Relaxed structures: P63/mmc C(0001) on Cmcm ZrSi2(010)

15 cells of C(0001) on 6 of ZrSi2(010), with [11-20] along [100]; the film is strained by +3.4% and −0.1% in the plane and +0.4% along its normal. The learned potential PET-MAD placed the film on the substrate, for up to three pairs of terminations. DFT then relaxed up to 6 Å on each side of the interface, with the rest of the substrate held and the rest of the film rigid, and the same atoms of each slab alone.

The interface (C120Si48Zr24), relaxed in r2SCAN+rVV10:
192
Lattice="0 7.3641 0 -10.9909 -3.682 0 0 0 40.32" pbc="T T F"
Si -10.08 -1.846 7.401
Si -6.416 -1.846 7.401
Si -8.241 0.001 7.402
Si -4.578 0.001 7.402
Si -0.914 0.001 7.402
Si -10.08 1.836 7.401
Si -6.416 1.836 7.401
Si -2.753 1.836 7.401
Si -8.241 3.683 7.402
Si -4.578 3.683 7.402
Si -0.914 3.683 7.402
Si -2.753 5.518 7.401
Zr -8.245 -1.844 9.575
Zr -8.245 1.838 9.575
Zr -4.581 1.838 9.575
Zr -0.917 1.838 9.575
Zr -4.581 5.52 9.575
Zr -0.917 5.52 9.575
Si -10.076 -0.002 10.317
Si -6.413 -0.002 10.317
Si -2.749 -0.002 10.317
Si -10.076 3.68 10.317
Si -6.413 3.68 10.317
Si -2.749 3.68 10.317
Si -8.243 0 11.875
Si -4.58 0 11.875
Si -0.916 0 11.875
Si -8.243 3.682 11.875
Si -4.58 3.682 11.875
Si -0.916 3.682 11.875
Zr -10.075 -1.841 12.67
Zr -6.411 -1.841 12.67
Zr -10.075 1.841 12.67
Zr -6.411 1.841 12.67
Zr -2.748 1.841 12.67
Zr -2.748 5.523 12.67
Si -8.243 -1.841 14.809
Si -10.075 0 14.807
Si -6.411 0 14.807
Si -2.748 0 14.807
Si -8.243 1.841 14.809
Si -4.58 1.841 14.809
Si -0.916 1.841 14.809
Si -10.075 3.682 14.807
Si -6.411 3.682 14.807
Si -2.748 3.682 14.807
Si -4.58 5.523 14.809
Si -0.916 5.523 14.809
Zr -8.235 0.003 16.947
Zr -0.924 0.003 16.948
Zr -8.236 3.68 16.949
Zr -0.924 3.681 16.948
Zr -4.58 0.008 16.95
Zr -4.58 3.676 16.953
Si -10.091 -1.84 17.746
Si -10.059 1.841 17.744
Si -6.407 -1.838 17.762
Si -6.382 1.844 17.841
Si -2.777 1.839 17.841
Si -2.754 5.521 17.76
Si -8.251 -1.844 19.25
Si -0.911 5.524 19.247
Si -8.226 1.845 19.305
Si -0.931 1.845 19.307
Si -4.582 5.523 19.27
Si -4.579 1.847 19.427
Zr -10.071 0.003 19.981
Zr -10.077 3.678 19.985
Zr -6.421 -0.032 20.116
Zr -2.739 -0.037 20.114
Zr -2.732 3.728 20.144
Zr -6.429 3.724 20.152
C -9.695 -3.114 22.36
C -10.449 -1.887 22.365
C -7.5 -1.886 22.41
C -6.04 -1.885 22.369
C -9.698 -0.66 22.365
C -8.225 -0.657 22.378
C -5.306 -0.652 22.386
C -3.831 -0.65 22.384
C -10.427 0.569 22.373
C -9.676 1.796 22.368
C -10.433 3.022 22.36
C -3.828 4.249 22.4
C -8.226 4.253 22.373
C -5.304 4.251 22.399
C -0.907 4.258 22.377
C -3.096 5.481 22.36
C -1.634 5.482 22.417
C -0.909 6.708 22.374
C -7.492 0.581 22.472
C -6.031 0.575 22.506
C -3.105 0.576 22.501
C -1.645 0.585 22.462
C -8.228 1.796 22.511
C -0.908 1.803 22.506
C -7.492 3.012 22.471
C -6.032 3.022 22.511
C -3.103 3.021 22.511
C -1.641 3.017 22.475
C -5.283 1.799 22.574
C -3.853 1.799 22.574
C -9.606 -3.114 25.754
C -8.869 -1.885 25.752
C -7.409 -1.883 25.76
C -9.611 -0.66 25.756
C -6.672 -0.655 25.763
C -2.278 -0.651 25.755
C -5.213 -0.649 25.765
C -8.87 0.567 25.756
C -7.41 0.573 25.766
C -4.471 0.576 25.77
C -3.012 0.579 25.773
C -0.075 0.57 25.757
C -9.608 1.795 25.756
C -6.67 1.801 25.771
C -5.211 1.803 25.778
C -2.275 1.807 25.769
C -0.816 1.795 25.762
C -8.869 3.022 25.756
C -7.41 3.026 25.769
C -4.475 3.033 25.773
C -3.016 3.034 25.766
C -0.079 3.024 25.759
C -6.672 4.253 25.762
C -5.212 4.261 25.764
C -2.272 4.258 25.76
C -0.812 4.254 25.759
C -4.473 5.489 25.761
C -3.014 5.483 25.761
C -0.076 5.483 25.751
C -0.818 6.708 25.759
C -9.665 -3.11 29.124
C -10.401 -1.882 29.124
C -7.467 -1.882 29.124
C -6.005 -1.882 29.124
C -9.665 -0.655 29.124
C -8.203 -0.655 29.124
C -5.269 -0.655 29.124
C -3.807 -0.655 29.124
C -10.401 0.572 29.124
C -7.467 0.572 29.124
C -6.005 0.572 29.124
C -3.071 0.572 29.124
C -1.609 0.572 29.124
C -9.665 1.8 29.124
C -8.203 1.8 29.124
C -5.269 1.8 29.124
C -3.807 1.8 29.124
C -0.872 1.8 29.124
C -10.401 3.027 29.124
C -7.467 3.027 29.124
C -6.005 3.027 29.124
C -3.071 3.027 29.124
C -1.609 3.027 29.124
C -8.203 4.254 29.124
C -5.269 4.254 29.124
C -3.807 4.254 29.124
C -0.872 4.254 29.124
C -3.071 5.482 29.124
C -1.609 5.482 29.124
C -0.872 6.709 29.124
C -9.621 -3.126 32.655
C -8.884 -1.898 32.655
C -7.422 -1.899 32.655
C -9.621 -0.671 32.655
C -6.686 -0.671 32.655
C -5.224 -0.671 32.655
C -2.29 -0.671 32.655
C -8.884 0.556 32.655
C -7.422 0.556 32.655
C -4.488 0.556 32.655
C -3.026 0.556 32.655
C -0.092 0.556 32.655
C -9.621 1.783 32.655
C -6.686 1.784 32.655
C -5.224 1.783 32.655
C -2.29 1.784 32.655
C -0.828 1.783 32.655
C -8.884 3.011 32.655
C -7.422 3.011 32.655
C -4.488 3.011 32.655
C -3.026 3.011 32.655
C -0.092 3.011 32.655
C -6.686 4.238 32.655
C -5.224 4.238 32.655
C -2.29 4.238 32.655
C -0.828 4.238 32.655
C -4.488 5.466 32.655
C -3.026 5.466 32.655
C -0.092 5.466 32.655
C -0.828 6.693 32.655

The strained slab of P63/mmc C(0001) alone (C120), relaxed in r2SCAN+rVV10:
120
Lattice="0 7.3641 0 -10.9909 -3.682 0 0 0 24" pbc="T T F"
C -9.654 -3.084 6.939
C -10.394 -1.856 6.939
C -7.453 -1.862 6.939
C -5.994 -1.859 6.938
C -9.651 -0.63 6.939
C -8.192 -0.637 6.94
C -5.255 -0.632 6.939
C -3.797 -0.63 6.94
C -10.39 0.598 6.94
C -7.457 0.592 6.939
C -5.999 0.592 6.94
C -3.058 0.597 6.938
C -1.598 0.595 6.941
C -9.648 1.823 6.941
C -8.189 1.823 6.938
C -5.258 1.818 6.94
C -3.799 1.824 6.939
C -0.863 1.825 6.939
C -10.388 3.049 6.941
C -5.993 3.048 6.941
C -3.057 3.049 6.937
C -7.453 3.052 6.938
C -1.597 3.055 6.942
C -8.195 4.277 6.94
C -5.255 4.276 6.94
C -3.795 4.278 6.939
C -0.857 4.28 6.939
C -3.058 5.508 6.94
C -1.6 5.504 6.939
C -0.858 6.73 6.939
C -9.602 -3.085 10.34
C -8.867 -1.855 10.34
C -7.407 -1.859 10.341
C -9.602 -0.626 10.339
C -6.665 -0.634 10.34
C -5.205 -0.63 10.34
C -2.268 -0.631 10.343
C -8.861 0.599 10.34
C -7.402 0.595 10.34
C -4.463 0.594 10.341
C -3.004 0.598 10.341
C -0.07 0.597 10.341
C -9.599 1.826 10.34
C -6.66 1.82 10.34
C -5.2 1.822 10.341
C -2.268 1.827 10.34
C -0.809 1.823 10.34
C -7.401 3.046 10.341
C -8.86 3.054 10.339
C -4.465 3.053 10.34
C -3.006 3.055 10.341
C -0.071 3.051 10.341
C -6.669 4.278 10.34
C -5.21 4.277 10.341
C -2.268 4.282 10.341
C -0.808 4.28 10.34
C -4.471 5.504 10.341
C -3.011 5.507 10.34
C -0.068 5.506 10.341
C -0.808 6.733 10.34
C -9.636 -3.086 13.745
C -10.372 -1.859 13.745
C -7.438 -1.859 13.745
C -5.976 -1.859 13.745
C -9.636 -0.631 13.745
C -8.174 -0.631 13.745
C -5.24 -0.631 13.745
C -3.778 -0.631 13.745
C -10.372 0.596 13.745
C -7.438 0.596 13.745
C -5.976 0.596 13.745
C -3.042 0.596 13.745
C -1.58 0.596 13.745
C -9.636 1.823 13.745
C -8.174 1.823 13.745
C -5.24 1.823 13.745
C -3.778 1.823 13.745
C -0.843 1.823 13.745
C -10.372 3.051 13.745
C -7.438 3.051 13.745
C -5.976 3.051 13.745
C -3.042 3.051 13.745
C -1.58 3.051 13.745
C -8.174 4.278 13.745
C -5.24 4.278 13.745
C -3.778 4.278 13.745
C -0.843 4.278 13.745
C -3.042 5.505 13.745
C -1.58 5.505 13.745
C -0.843 6.733 13.745
C -9.592 -3.102 17.276
C -8.855 -1.875 17.276
C -7.394 -1.875 17.276
C -9.592 -0.648 17.276
C -6.657 -0.648 17.276
C -5.195 -0.648 17.276
C -2.261 -0.648 17.276
C -8.855 0.58 17.276
C -7.394 0.58 17.276
C -4.459 0.58 17.276
C -2.997 0.58 17.276
C -0.063 0.58 17.276
C -9.592 1.807 17.276
C -6.657 1.807 17.276
C -5.195 1.807 17.276
C -2.261 1.807 17.276
C -0.799 1.807 17.276
C -8.855 3.035 17.276
C -7.394 3.034 17.276
C -4.459 3.035 17.276
C -2.997 3.034 17.276
C -0.063 3.035 17.276
C -6.657 4.262 17.276
C -5.195 4.262 17.276
C -2.261 4.262 17.276
C -0.799 4.262 17.276
C -4.459 5.489 17.276
C -2.997 5.489 17.276
C -0.063 5.489 17.276
C -0.799 6.716 17.276

The interface (C120Si48Zr24), relaxed in r2SCAN+rVV10:
192
Lattice="0 7.3641 0 -10.9909 -3.682 0 0 0 40.32" pbc="T T F"
Si -8.246 -1.843 6.507
Si -8.246 1.839 6.507
Si -4.582 1.839 6.507
Si -0.919 1.839 6.507
Si -4.582 5.521 6.507
Si -0.919 5.521 6.507
Zr -10.078 -0.001 7.096
Zr -6.414 -0.001 7.096
Zr -2.751 -0.001 7.096
Zr -10.078 3.681 7.096
Zr -6.414 3.681 7.096
Zr -2.751 3.681 7.096
Si -10.075 -1.84 9.21
Si -6.412 -1.84 9.21
Si -8.245 0.001 9.213
Si -4.581 0.001 9.213
Si -0.918 0.001 9.213
Si -10.075 1.842 9.21
Si -6.412 1.842 9.21
Si -2.748 1.842 9.21
Si -8.245 3.683 9.213
Si -4.581 3.683 9.213
Si -0.918 3.683 9.213
Si -2.748 5.524 9.21
Zr -8.243 -1.841 11.361
Zr -8.243 1.841 11.361
Zr -4.58 1.841 11.361
Zr -0.916 1.841 11.361
Zr -4.58 5.523 11.361
Zr -0.916 5.523 11.361
Si -10.075 0 12.156
Si -6.411 0 12.156
Si -2.748 0 12.156
Si -10.075 3.682 12.156
Si -6.411 3.682 12.156
Si -2.748 3.682 12.156
Si -8.243 0 13.697
Si -4.58 0 13.697
Si -0.916 0 13.697
Si -8.243 3.682 13.697
Si -4.58 3.682 13.697
Si -0.916 3.682 13.697
Zr -10.075 -1.841 14.492
Zr -6.411 -1.841 14.492
Zr -10.075 1.841 14.492
Zr -6.411 1.841 14.492
Zr -2.748 1.841 14.492
Zr -2.748 5.523 14.492
Si -8.243 -1.841 16.646
Si -10.076 0.001 16.634
Si -6.411 0 16.635
Si -2.747 0.001 16.636
Si -8.243 1.841 16.647
Si -4.579 1.841 16.649
Si -0.916 1.841 16.649
Si -10.076 3.681 16.635
Si -6.411 3.682 16.635
Si -2.748 3.682 16.637
Si -4.58 5.523 16.648
Si -0.917 5.523 16.649
Zr -8.243 0.003 18.765
Zr -4.58 0.002 18.77
Zr -0.915 -0.002 18.772
Zr -8.243 3.679 18.767
Zr -4.581 3.681 18.771
Zr -0.916 3.683 18.771
Si -10.073 -1.84 19.264
Si -6.413 -1.84 19.253
Si -10.075 1.84 19.28
Si -6.412 1.84 19.29
Si -2.747 1.841 19.281
Si -2.749 5.523 19.289
C -9.741 -3.204 22.781
C -9.001 -1.978 22.785
C -7.541 -1.98 22.785
C -9.741 -0.752 22.775
C -6.807 -0.751 22.779
C -5.347 -0.755 22.776
C -2.409 -0.755 22.775
C -9.004 0.477 22.767
C -7.544 0.477 22.768
C -4.606 0.472 22.769
C -3.147 0.472 22.774
C -0.21 0.474 22.778
C -9.74 1.705 22.767
C -6.805 1.706 22.767
C -5.344 1.7 22.769
C -2.408 1.699 22.777
C -0.948 1.702 22.778
C -9.004 2.933 22.773
C -7.545 2.933 22.772
C -4.606 2.929 22.773
C -3.146 2.926 22.775
C -0.21 2.93 22.773
C -6.803 4.157 22.782
C -5.344 4.157 22.78
C -2.408 4.154 22.775
C -0.948 4.159 22.771
C -4.605 5.384 22.781
C -3.146 5.381 22.776
C -0.208 5.386 22.77
C -0.95 6.611 22.772
C -10.423 -1.97 26.14
C -8.963 -1.972 26.136
C -6.025 -1.966 26.137
C -8.226 -0.743 26.137
C -6.766 -0.74 26.139
C -3.825 -0.736 26.136
C -2.365 -0.739 26.139
C -10.424 0.484 26.14
C -8.964 0.485 26.137
C -6.026 0.486 26.139
C -4.568 0.488 26.134
C -1.629 0.491 26.138
C -0.169 0.485 26.138
C -8.223 1.712 26.138
C -6.764 1.713 26.138
C -3.829 1.715 26.138
C -2.369 1.718 26.139
C -10.424 2.938 26.138
C -8.964 2.937 26.139
C -6.028 2.942 26.136
C -4.568 2.942 26.136
C -1.629 2.944 26.138
C -0.171 2.938 26.14
C -8.225 4.165 26.136
C -6.765 4.171 26.137
C -3.831 4.17 26.137
C -2.372 4.168 26.138
C -4.565 5.4 26.136
C -1.632 5.394 26.139
C -0.172 5.393 26.137
C -9.75 -3.206 29.492
C -9.014 -1.978 29.491
C -7.552 -1.978 29.492
C -9.75 -0.751 29.492
C -6.815 -0.751 29.491
C -5.353 -0.751 29.492
C -2.419 -0.751 29.491
C -9.014 0.476 29.491
C -7.552 0.476 29.492
C -4.617 0.476 29.491
C -3.155 0.476 29.492
C -0.221 0.476 29.491
C -9.75 1.704 29.492
C -6.815 1.704 29.491
C -5.353 1.704 29.492
C -2.419 1.704 29.491
C -0.957 1.704 29.492
C -9.014 2.931 29.491
C -7.552 2.931 29.492
C -4.617 2.931 29.491
C -3.155 2.931 29.492
C -0.221 2.931 29.491
C -6.815 4.159 29.491
C -5.353 4.158 29.492
C -2.419 4.159 29.491
C -0.957 4.158 29.492
C -4.617 5.386 29.491
C -3.155 5.386 29.492
C -0.221 5.386 29.491
C -0.957 6.613 29.492
C -10.431 -1.994 33.022
C -8.969 -1.995 33.022
C -6.035 -1.994 33.022
C -8.233 -0.767 33.022
C -6.771 -0.767 33.022
C -3.836 -0.767 33.022
C -2.375 -0.767 33.022
C -10.431 0.46 33.022
C -8.969 0.46 33.022
C -6.035 0.46 33.022
C -4.573 0.46 33.022
C -1.638 0.46 33.022
C -0.176 0.46 33.022
C -8.233 1.688 33.022
C -6.771 1.687 33.022
C -3.836 1.688 33.022
C -2.375 1.687 33.022
C -10.431 2.915 33.022
C -8.969 2.915 33.022
C -6.035 2.915 33.022
C -4.573 2.915 33.022
C -1.638 2.915 33.022
C -0.176 2.915 33.022
C -8.233 4.142 33.022
C -6.771 4.142 33.022
C -3.836 4.142 33.022
C -2.375 4.142 33.022
C -4.573 5.37 33.022
C -1.638 5.37 33.022
C -0.176 5.37 33.022

The interface (C120Si48Zr24), relaxed in r2SCAN+rVV10:
192
Lattice="0 7.3641 0 -10.9909 -3.682 0 0 0 40.32" pbc="T T F"
Zr -8.247 -0.001 6.793
Zr -4.583 -0.001 6.793
Zr -0.92 -0.001 6.793
Zr -8.247 3.681 6.793
Zr -4.583 3.681 6.793
Zr -0.92 3.681 6.793
Si -10.077 -1.844 7.131
Si -6.413 -1.844 7.131
Si -10.077 1.838 7.131
Si -6.413 1.838 7.131
Si -2.75 1.838 7.131
Si -2.75 5.52 7.131
Si -8.244 -1.842 8.818
Si -8.244 1.84 8.818
Si -4.581 1.84 8.818
Si -0.917 1.84 8.818
Si -4.581 5.522 8.818
Si -0.917 5.522 8.818
Zr -10.076 -0.002 9.726
Zr -6.413 -0.002 9.726
Zr -2.749 -0.002 9.726
Zr -10.076 3.68 9.726
Zr -6.413 3.68 9.726
Zr -2.749 3.68 9.726
Si -10.075 -1.841 11.837
Si -6.411 -1.841 11.837
Si -8.243 0 11.839
Si -4.58 0 11.839
Si -0.916 0 11.839
Si -10.075 1.841 11.837
Si -6.411 1.841 11.837
Si -2.748 1.841 11.837
Si -8.243 3.682 11.839
Si -4.58 3.682 11.839
Si -0.916 3.682 11.839
Si -2.748 5.523 11.837
Zr -8.243 -1.841 13.975
Zr -8.243 1.841 13.975
Zr -4.58 1.841 13.975
Zr -0.916 1.841 13.975
Zr -4.58 5.523 13.975
Zr -0.916 5.523 13.975
Si -10.075 0 14.77
Si -6.411 0 14.77
Si -2.748 0 14.77
Si -10.075 3.682 14.77
Si -6.411 3.682 14.77
Si -2.748 3.682 14.77
Si -4.58 -0.001 16.348
Si -0.916 3.682 16.35
Si -8.243 0.001 16.354
Si -0.915 -0.001 16.353
Si -8.243 3.683 16.35
Si -4.58 3.683 16.353
Zr -10.076 -1.841 16.958
Zr -6.409 1.842 16.957
Zr -2.748 5.522 16.959
Zr -6.413 -1.84 17.189
Zr -10.074 1.841 17.189
Zr -2.748 1.84 17.184
Si -4.706 1.843 19.249
Si -8.379 -1.84 19.26
Si -10.077 -0.143 19.281
Si -2.747 -0.145 19.279
Si -6.408 0.147 19.28
Si -8.105 1.841 19.258
Si -0.788 1.84 19.257
Si -6.405 3.541 19.277
Si -10.078 3.825 19.28
Si -2.753 3.82 19.277
Si -4.45 5.522 19.253
Si -1.049 5.521 19.258
C -10.473 -2.757 22.974
C -9.736 -1.53 22.975
C -8.278 -1.532 22.97
C -5.338 -1.528 22.969
C -10.474 -0.303 22.975
C -7.538 -0.306 22.972
C -6.078 -0.302 22.972
C -3.139 -0.303 22.975
C -1.681 -0.302 22.978
C -9.735 0.925 22.966
C -8.275 0.924 22.967
C -5.338 0.926 22.973
C -3.878 0.925 22.965
C -0.942 0.925 22.968
C -10.474 2.153 22.97
C -7.536 2.151 22.972
C -6.078 2.152 22.974
C -3.141 2.153 22.962
C -1.682 2.152 22.967
C -9.734 3.379 22.97
C -8.274 3.378 22.968
C -5.339 3.379 22.968
C -3.879 3.382 22.966
C -0.944 3.381 22.973
C -7.536 4.607 22.968
C -6.076 4.608 22.963
C -3.139 4.61 22.972
C -1.681 4.609 22.975
C -3.88 5.835 22.976
C -0.942 5.835 22.978
C -8.954 -2.787 26.356
C -9.694 -1.56 26.357
C -6.756 -1.558 26.356
C -5.297 -1.557 26.36
C -8.958 -0.331 26.356
C -7.499 -0.333 26.358
C -4.561 -0.328 26.36
C -3.101 -0.331 26.362
C -9.696 0.896 26.352
C -6.761 0.895 26.359
C -5.301 0.898 26.361
C -2.36 0.895 26.361
C -0.901 0.894 26.358
C -8.957 2.123 26.355
C -7.498 2.122 26.357
C -4.56 2.124 26.363
C -3.101 2.121 26.365
C -0.162 2.122 26.358
C -6.758 3.348 26.355
C -2.364 3.349 26.363
C -0.904 3.347 26.358
C -9.695 3.351 26.358
C -5.298 3.352 26.358
C -7.494 4.578 26.355
C -4.559 4.579 26.364
C -3.1 4.578 26.367
C -0.165 4.574 26.355
C -2.362 5.806 26.365
C -0.902 5.803 26.361
C -0.164 7.03 26.36
C -10.48 -2.797 29.722
C -9.744 -1.57 29.721
C -8.282 -1.57 29.722
C -5.348 -1.57 29.721
C -10.48 -0.342 29.722
C -7.546 -0.342 29.721
C -6.084 -0.342 29.722
C -3.15 -0.342 29.721
C -1.688 -0.343 29.722
C -9.744 0.885 29.721
C -8.282 0.885 29.722
C -5.348 0.885 29.721
C -3.886 0.885 29.722
C -0.952 0.885 29.721
C -10.48 2.112 29.722
C -7.546 2.112 29.721
C -6.084 2.112 29.722
C -3.15 2.112 29.721
C -1.688 2.112 29.722
C -9.744 3.34 29.721
C -8.282 3.34 29.722
C -5.348 3.34 29.721
C -3.886 3.34 29.722
C -0.952 3.34 29.721
C -7.546 4.567 29.721
C -6.084 4.567 29.722
C -3.15 4.567 29.721
C -1.688 4.567 29.722
C -3.886 5.794 29.722
C -0.952 5.794 29.721
C -8.963 -2.813 33.252
C -9.7 -1.586 33.252
C -6.765 -1.586 33.252
C -5.304 -1.586 33.252
C -8.963 -0.359 33.252
C -7.502 -0.359 33.252
C -4.567 -0.359 33.252
C -3.105 -0.359 33.252
C -9.7 0.869 33.252
C -6.765 0.869 33.252
C -5.304 0.869 33.252
C -2.369 0.869 33.252
C -0.907 0.869 33.252
C -8.963 2.096 33.252
C -7.502 2.096 33.252
C -4.567 2.096 33.252
C -3.105 2.096 33.252
C -0.171 2.096 33.252
C -9.7 3.323 33.252
C -6.765 3.323 33.252
C -5.304 3.323 33.252
C -2.369 3.323 33.252
C -0.907 3.323 33.252
C -7.502 4.551 33.252
C -4.567 4.551 33.252
C -3.105 4.551 33.252
C -0.171 4.551 33.252
C -2.369 5.778 33.252
C -0.907 5.778 33.252
C -0.171 7.005 33.252
